Relaxed surfaces of CoSiAl (Pnma)

Miller indices refer to the conventional cell with roughly a = 7.8 Å, b = 3.9 Å, c = 5.5 Å. A slab's termination, or an adsorbate's site, needn't be the most stable one. Unless it was free, the lattice is the bulk crystal's, which may come from another functional.

A (011) slab (16 Al, 16 Co and 16 Si atoms), relaxed in r2SCAN:
48
Lattice="6.6664 0 0 0 7.7683 0 0 0 25.0491" pbc="T T F"
Al 0.552 4.871 7.119
Al 3.885 6.782 7.119
Si 0.561 0.955 7.285
Si 3.895 2.929 7.285
Co 5.033 0.972 7.836
Co 1.7 2.913 7.836
Co 4.959 4.845 7.8
Co 1.626 6.807 7.8
Al 2.787 0.98 8.614
Al 6.12 2.904 8.614
Si 2.748 4.851 8.576
Si 6.081 6.801 8.576
Si 5.016 0.995 10.156
Si 1.683 2.889 10.156
Al 4.96 4.879 10.152
Al 1.627 6.774 10.152
Co 2.686 4.82 10.918
Co 6.019 6.832 10.918
Co 2.833 0.934 10.991
Co 6.167 2.95 10.991
Al 0.557 0.99 11.734
Al 3.89 2.895 11.734
Si 0.498 4.888 11.726
Si 3.832 6.764 11.726
Si 2.799 1.004 13.324
Si 6.132 2.88 13.324
Al 2.74 4.874 13.315
Al 6.073 6.779 13.315
Co 0.611 0.936 14.131
Co 3.944 2.948 14.131
Co 0.464 4.818 14.058
Co 3.797 6.834 14.058
Al 5.003 0.995 14.897
Al 1.67 2.89 14.897
Si 4.947 4.879 14.893
Si 1.614 6.773 14.893
Al 0.51 4.864 16.435
Al 3.843 6.788 16.435
Si 0.549 0.967 16.473
Si 3.883 2.917 16.473
Co 5.005 0.961 17.249
Co 1.672 2.923 17.249
Co 4.931 4.856 17.213
Co 1.598 6.797 17.213
Si 2.736 4.84 17.764
Si 6.069 6.813 17.764
Al 2.745 0.987 17.93
Al 6.078 2.897 17.93

A (100) slab (8 Al, 8 Co and 8 Si atoms), relaxed in r2SCAN:
24
Lattice="3.854 0 0 0 5.4394 0 0 0 27.6642" pbc="T T F"
Al 0.964 2.705 7.026
Co 2.891 4.205 7.023
Si 0.964 5.321 7.228
Co 0.964 1.287 8.935
Al 2.891 2.727 8.931
Si 2.891 5.373 9.01
Si 0.964 2.704 10.836
Co 2.891 3.993 10.943
Al 0.964 5.426 10.904
Co 0.964 1.49 12.802
Al 2.891 0.047 12.872
Si 2.891 2.798 12.919
Si 0.964 0.078 14.746
Al 0.964 2.767 14.792
Co 2.891 4.21 14.862
Co 0.964 1.273 16.721
Al 2.891 2.706 16.761
Si 2.891 5.424 16.828
Al 0.964 0.007 18.733
Si 0.964 2.653 18.654
Co 2.891 4.007 18.729
Si 2.891 2.601 20.437
Co 0.964 1.485 20.642
Al 2.891 5.424 20.639
